Relaxed surfaces of LaNi3 (R-3m)

Miller indices refer to the conventional cell with roughly a = 5.0 Å, c = 25.0 Å. A slab's termination, or an adsorbate's site, needn't be the most stable one. Unless it was free, the lattice is the bulk crystal's, which may come from another functional.

A (0001) slab with N added as an adsorbate (6 La, 1 N and 18 Ni atoms), relaxed in RPBE with the first 15 atoms held:
25
Lattice="5.1126 0 0 0 8.8552 0 0 0 24.0975" pbc="T T F"
Ni 0 8.796 6.902
La 2.556 1.388 7.106
La 0 5.938 7.195
Ni 0 1.49 8.765
Ni 1.276 3.709 8.76
Ni 3.836 3.709 8.76
Ni 2.556 5.903 8.809
Ni 1.286 8.092 8.829
Ni 3.827 8.092 8.829
Ni 0 0.026 10.838
La 2.556 1.476 10.799
Ni 0 2.926 10.76
Ni 2.556 4.408 10.773
La 0 5.903 10.799
Ni 2.556 7.399 10.824
Ni 0 1.481 12.83
Ni 1.278 3.72 12.776
Ni 3.834 3.719 12.775
Ni 2.557 5.857 12.832
Ni 1.249 8.126 12.9
Ni 3.862 8.126 12.901
N 2.555 7.322 13.96
La 2.555 1.587 14.523
La 0.004 5.865 14.504
Ni 0 3.035 14.711

A (0001) slab (6 La and 18 Ni atoms), relaxed in RPBE with the first 15 atoms held:
24
Lattice="5.1126 0 0 0 8.8552 0 0 0 24.0975" pbc="T T F"
Ni 0 8.796 6.902
La 2.556 1.388 7.106
La 0 5.938 7.195
Ni 0 1.49 8.765
Ni 1.276 3.709 8.76
Ni 3.836 3.709 8.76
Ni 2.556 5.903 8.809
Ni 1.286 8.092 8.829
Ni 3.827 8.092 8.829
Ni 0 0.026 10.838
La 2.556 1.476 10.799
Ni 0 2.926 10.76
Ni 2.556 4.408 10.773
La 0 5.903 10.799
Ni 2.556 7.399 10.824
Ni 0 1.462 12.832
Ni 1.286 3.718 12.769
Ni 3.827 3.718 12.769
Ni 2.557 5.905 12.785
Ni 1.276 8.098 12.836
Ni 3.837 8.098 12.836
La 0.002 5.873 14.401
La 2.556 1.567 14.491
Ni 0 3.011 14.695
